Relaxed surfaces of ZnLiBBe5O8 (P-42m)

Miller indices refer to the conventional cell with roughly a = 4.0 Å, c = 7.7 Å. A slab's termination, or an adsorbate's site, needn't be the most stable one. Unless it was free, the lattice is the bulk crystal's, which may come from another functional.

A (110) slab (4 B, 20 Be, 4 Li, 32 O and 4 Zn atoms), relaxed in r2SCAN with the first 32 atoms held:
64
Lattice="5.6401 0 0 0 7.4612 0 0 0 24.1425" pbc="T T F"
O 0 1.081 9.889
O 2.82 4.617 9.85
Be 1.41 1.972 10.062
Be 4.23 1.972 10.062
Be 1.41 5.49 10.062
Be 4.23 5.49 10.062
O 2.82 1.081 10.236
O 0 4.617 10.275
Zn 0 0 11.472
Be 2.82 0 11.472
O 1.198 2.844 11.472
O 4.442 2.844 11.472
B 0 3.731 11.472
Li 2.82 3.731 11.472
O 1.584 6.38 11.472
O 4.056 6.38 11.472
O 2.82 1.081 12.709
O 0 4.617 12.67
Be 1.41 1.972 12.882
Be 4.23 1.972 12.882
Be 1.41 5.49 12.882
Be 4.23 5.49 12.882
O 0 1.081 13.056
O 2.82 4.617 13.095
Be 0 0 14.292
Zn 2.82 0 14.292
O 1.622 2.844 14.292
O 4.018 2.844 14.292
Li 0 3.731 14.292
B 2.82 3.731 14.292
O 1.236 6.38 14.292
O 4.404 6.38 14.292
O 2.82 1.228 7.027
O 0 4.766 7.062
O 0 1.151 7.355
Be 1.432 1.807 7.418
Be 4.208 1.807 7.418
O 2.82 4.623 7.446
Be 1.337 5.309 7.477
Be 4.303 5.309 7.477
Be 0 0.018 8.581
Zn 2.82 0.033 8.552
Li 0 3.677 8.592
B 2.82 3.723 8.649
O 1.62 2.854 8.665
O 4.02 2.854 8.665
O 1.254 6.41 8.667
O 4.386 6.41 8.667
O 2.82 4.618 15.493
O 0 1.081 15.555
Be 1.433 1.963 15.735
Be 4.207 1.963 15.735
Be 1.426 5.49 15.717
Be 4.215 5.49 15.717
O 0 4.647 15.939
O 2.82 1.078 15.962
B 0 3.5 16.771
Be 2.82 7.241 16.877
O 1.195 2.904 17.03
O 4.445 2.904 17.03
O 1.575 6.413 17.036
O 4.066 6.413 17.036
Zn 0 7.362 17.085
Li 2.82 3.826 17.264

A (110) slab (4 B, 20 Be, 4 Li, 32 O and 4 Zn atoms), relaxed in r2SCAN:
64
Lattice="5.6401 0 0 0 7.4612 0 0 0 25.3402" pbc="T T F"
O 2.698 4.294 7.115
O 5.255 0.647 7.166
B 2.748 3.215 7.886
Be 0.043 6.812 7.853
Be 0.231 1.651 8.094
Zn 3.494 0.485 8.187
Li 5.233 4.245 8.158
Be 2.741 5.414 8.187
O 1.56 2.522 8.268
O 3.978 2.727 8.386
O 4.332 6.116 8.386
O 1.431 6.38 8.385
O 0.009 1.328 9.66
O 2.787 4.826 9.722
Be 1.49 2.019 9.898
Be 4.215 2.12 9.918
Be 4.208 5.535 9.942
Be 1.419 5.612 9.91
O 2.881 1.115 9.988
O 0.011 4.677 10.047
Zn 0.008 0.15 11.197
Be 2.843 0.08 11.256
O 1.238 2.933 11.258
O 4.449 2.962 11.286
B 0.031 3.827 11.256
Li 2.825 3.867 11.252
O 1.571 6.525 11.289
O 4.097 6.5 11.278
O 0.034 4.724 12.449
O 2.84 1.183 12.499
Be 1.431 2.067 12.663
Be 4.251 2.067 12.677
Be 1.435 5.611 12.668
Be 4.255 5.611 12.672
O 0.02 1.183 12.841
O 2.854 4.724 12.891
Be 0.023 0.08 14.084
Zn 2.828 0.15 14.143
O 4.058 2.933 14.082
O 1.629 2.962 14.054
B 2.851 3.827 14.085
Li 0.005 3.867 14.088
O 1.277 6.5 14.062
O 4.391 6.525 14.051
O 2.831 4.677 15.293
O 0.061 1.115 15.352
Be 4.31 2.019 15.442
Be 1.395 2.12 15.422
Be 1.387 5.535 15.398
Be 4.239 5.612 15.431
O 5.607 4.826 15.618
O 2.829 1.328 15.68
O 1.158 2.727 16.954
O 1.512 6.116 16.954
O 4.251 6.38 16.955
O 4.38 2.522 17.072
Zn 0.674 0.485 17.153
Be 3.051 1.651 17.246
Li 2.413 4.245 17.182
Be 5.561 5.414 17.153
B 5.568 3.215 17.454
Be 2.863 6.812 17.487
O 2.435 0.647 18.175
O 5.518 4.294 18.225

A (102) slab (4 B, 20 Be, 4 Li, 32 O and 4 Zn atoms), relaxed in r2SCAN with the first 32 atoms held:
64
Lattice="3.9881 0 0 0 10.922 0 0 0 23.8655" pbc="T T F"
O 0.847 7.633 9.81
O 1.12 10.273 9.754
Be 1.994 0.728 9.947
Li 1.994 6.189 9.947
Be 1.994 8.847 9.869
Be 1.994 3.531 10.024
O 1.12 2.105 10.139
O 0.847 4.746 10.083
O 3.141 3.509 11.24
Be 0 7.391 11.231
O 2.868 0.828 11.333
B 0 4.733 11.309
O 2.868 8.638 11.285
Zn 0 10.194 11.309
Be 0 2.075 11.387
O 3.141 5.957 11.378
O 0.847 4.72 12.535
O 1.12 7.361 12.479
Be 1.994 5.935 12.594
Be 1.994 0.619 12.749
Li 1.994 3.277 12.671
Be 1.994 8.738 12.671
O 0.847 1.833 12.807
O 1.12 10.115 12.863
O 3.141 0.596 13.965
B 0 1.82 14.033
Be 0 4.478 13.956
O 2.868 5.725 14.009
Zn 0 7.281 14.033
O 3.141 3.044 14.102
O 2.868 8.838 14.058
Be 0 10.085 14.111
Li 1.91 9.069 7.014
O 1.433 2.277 7.087
O 0.891 10.563 7.155
Be 1.813 0.794 7.377
O 1.064 4.979 7.421
O 0.894 7.599 7.403
Be 1.854 3.677 7.473
Be 1.76 6.352 7.559
Zn 0.018 2.173 8.391
Be 0.019 10.28 8.403
O 3.1 6.405 8.471
B 3.981 7.665 8.498
O 2.908 0.639 8.596
Be 3.944 5 8.577
O 3.131 8.862 8.608
O 2.9 3.752 8.654
O 0.845 1.807 15.291
Be 1.983 3.031 15.339
O 1.137 4.454 15.319
Be 2.033 5.821 15.434
Be 1.982 8.614 15.441
Li 1.992 0.393 15.477
O 0.891 9.832 15.55
O 1.153 7.238 15.63
Be 3.798 1.593 16.484
B 3.839 9.88 16.489
Be 3.863 7.257 16.566
O 2.823 2.74 16.743
Zn 3.809 4.321 16.726
O 3.036 6.003 16.746
O 3.161 8.686 16.712
O 3.387 0.153 16.902

A (112) slab (5 B, 25 Be, 5 Li, 40 O and 5 Zn atoms), relaxed in r2SCAN with the first 32 atoms held:
80
Lattice="5.6401 0 0 0 9.3531 0 0 0 25.3081" pbc="T T F"
O 2.82 7.212 11.422
O 1.236 9.341 11.529
O 4.404 9.341 11.529
O 2.82 2.668 11.57
O 1.198 4.82 11.647
O 4.442 4.82 11.647
O 0 2.458 11.847
O 0 6.956 11.76
Be 1.41 7.78 12.117
Be 4.23 7.78 12.117
Be 0 0.85 12.181
Zn 2.82 0.85 12.181
Be 1.41 3.273 12.245
Be 4.23 3.273 12.245
B 0 5.527 12.181
Li 2.82 5.527 12.181
O 0 5.512 13.671
O 0 0.967 13.819
O 1.584 7.64 13.779
O 4.056 7.64 13.779
O 1.622 3.119 13.896
O 4.018 3.119 13.896
O 2.82 5.256 14.01
O 2.82 0.758 14.096
Li 0 3.826 14.431
B 2.82 3.826 14.431
Be 1.41 6.08 14.367
Be 4.23 6.08 14.367
Zn 0 8.503 14.431
Be 2.82 8.503 14.431
Be 1.41 1.573 14.495
Be 4.23 1.573 14.495
O 4.262 8.357 6.433
Be 4.155 6.815 6.552
O 2.65 6.336 6.652
Be 1.156 6.846 6.715
O 1.001 8.417 6.652
B 5.414 9.021 6.66
O 5.484 5.985 6.841
O 5.379 1.052 7.048
O 4.288 3.591 7.204
Li 2.714 8.502 7.497
Be 4.377 2.156 7.675
Be 5.287 4.67 7.666
Zn 2.865 4.898 7.817
Be 0.524 0.83 8.379
O 4.072 1.747 9.21
O 0.014 4.492 9.222
O 1.514 1.642 9.268
O 0.057 9.022 9.25
O 3.98 6.448 9.424
O 1.627 6.507 9.439
O 2.852 8.642 9.446
O 2.751 4.145 9.556
Li 5.619 7.221 9.692
Be 4.252 0.091 9.857
Be 2.781 2.56 9.868
B 2.817 7.158 9.906
Be 1.474 0.005 9.979
Zn 5.639 2.717 9.961
Be 4.207 5.027 10.029
Be 1.397 5.056 9.997
O 2.804 3.794 15.879
O 1.294 1.439 16.035
O 1.199 6.009 15.971
O 4.295 6.055 16.01
O 4.448 1.514 16.063
Be 5.589 6.793 16.336
O 5.638 8.343 16.422
Be 3.681 4.773 16.738
B 0.101 2.01 16.772
Li 2.856 2.184 16.777
O 0.211 3.456 16.841
Be 1.502 4.491 16.777
O 2.815 8.786 16.897
Be 1.222 0.109 16.953
Be 4.523 0.149 16.962
Zn 2.673 6.926 17.21
O 2.648 5.129 17.844
O 0.066 0.968 17.863

A (111) slab (8 B, 40 Be, 8 Li, 64 O and 8 Zn atoms), relaxed in r2SCAN with the first 48 atoms held:
128
Lattice="8.4602 0 0 -3.7601 10.6351 0 0 0 24.6117" pbc="T T F"
O 0.229 1.351 10.559
O -0.853 4.41 10.559
O -1.651 6.669 10.559
O -2.733 9.728 10.559
B 1.41 0.499 10.872
Li 0.47 3.157 10.872
B -0.47 5.816 10.872
Li -1.41 8.475 10.872
O 6.181 2.185 11.092
O 4.301 7.503 11.092
O 5.126 4.803 11.417
O 3.246 10.121 11.417
Be 7.379 1.113 11.569
Be 6.439 3.772 11.569
Be 5.499 6.431 11.569
Be 4.559 9.09 11.569
O 3.219 2.818 11.809
O 2.395 5.149 11.809
O 1.339 8.135 11.809
O 0.515 10.467 11.809
Zn 4.7 1.662 12.191
Be 3.76 4.321 12.191
Zn 2.82 6.979 12.191
Be 1.88 9.638 12.191
O 1.793 0.634 12.306
O -0.087 5.951 12.306
O 0.711 3.243 12.703
O -1.169 8.56 12.703
Be 2.021 2.21 12.813
Be 1.081 4.869 12.813
Be 0.141 7.528 12.813
Be -0.799 10.186 12.813
O 7.608 1.419 13.197
O 6.809 3.678 13.197
O 5.728 6.737 13.197
O 4.929 8.995 13.197
Li 0.47 0.166 13.51
B -0.47 2.825 13.51
Li -1.41 5.484 13.51
B -2.35 8.142 13.51
O 4.301 4.512 13.73
O 2.421 9.829 13.73
O 5.126 1.812 14.055
O 3.246 7.13 14.055
Be 6.439 0.781 14.207
Be 5.499 3.44 14.207
Be 4.559 6.098 14.207
Be 3.619 8.757 14.207
Li 2.136 0.56 6.865
O 3.899 1.266 6.904
O 0.889 1.903 7.321
B 1.173 3.227 7.322
O 2.552 3.627 7.264
O 0.779 9.313 7.349
O 0.221 4.183 7.44
Be 3.673 2.55 7.55
Be 4.58 0.219 7.676
O -0.749 7.445 7.873
Be 1.85 8.52 7.903
O -1.608 9.661 7.922
Be -1.211 3.874 7.985
Be -0.362 1.353 8.073
O 6.373 5.198 8.089
Li 0.03 5.836 8.231
Be -2.128 6.81 8.232
B -0.548 8.79 8.184
O 4.279 10.412 8.163
O 6.885 2.386 8.372
O 5.072 7.727 8.522
Be -3.031 9.329 8.502
Be 2.87 4.262 8.659
O 4.238 2.962 9.064
O 5.111 0.503 9.194
O 2.433 8.121 9.194
Be 5.667 2.036 9.323
O 3.31 5.671 9.251
Be 3.849 7.23 9.375
Zn 5.174 4.809 9.456
Zn 3.027 10.13 9.494
O -0.035 8.958 9.66
O 1.915 3.706 9.77
O 2.616 0.937 10.102
Be 2.908 2.519 10.124
O 0.734 6.24 10.068
Be 1.041 7.842 10.125
Be 0.093 10.535 10.071
Be 2.005 5.228 10.231
Be 3.683 1.315 14.447
O 2.405 2.162 14.504
O 1.362 5.157 14.518
O 0.537 7.467 14.519
O -0.533 10.48 14.502
Zn 0.896 9.279 14.696
Zn 2.82 3.997 14.752
Be 1.884 6.64 14.858
O -0.077 2.958 14.992
O -1.956 8.292 14.994
O 0.683 0.238 15.457
Be 1.089 1.939 15.49
Be 0.167 4.572 15.471
O -1.2 5.56 15.451
Be -0.767 7.178 15.484
Be -1.701 9.824 15.496
O 5.706 3.694 15.812
O 4.889 6.012 15.84
B 4.162 10.445 15.866
O 6.858 0.707 15.964
O 3.883 9.082 15.966
B 6.034 5.111 16.233
Li 5.411 7.768 16.387
Li 7.293 2.782 16.497
O 2.5 6.877 16.538
Be 3.548 5.742 16.61
Be 2.567 8.385 16.62
Be 5.511 0.427 16.775
Be 4.608 3.192 16.798
O 3.303 4.161 16.894
O 1.441 9.493 16.907
O 1.485 2.187 17.034
O 0.603 4.518 17.038
O -0.43 7.502 17.048
O -1.212 9.887 17.029
O 4.647 1.647 17.153
Be 1.808 3.664 17.205
Be -0.058 8.926 17.214
Zn 2.841 1.022 17.488
O 6.165 5.093 17.65
Zn -0.548 5.788 17.776
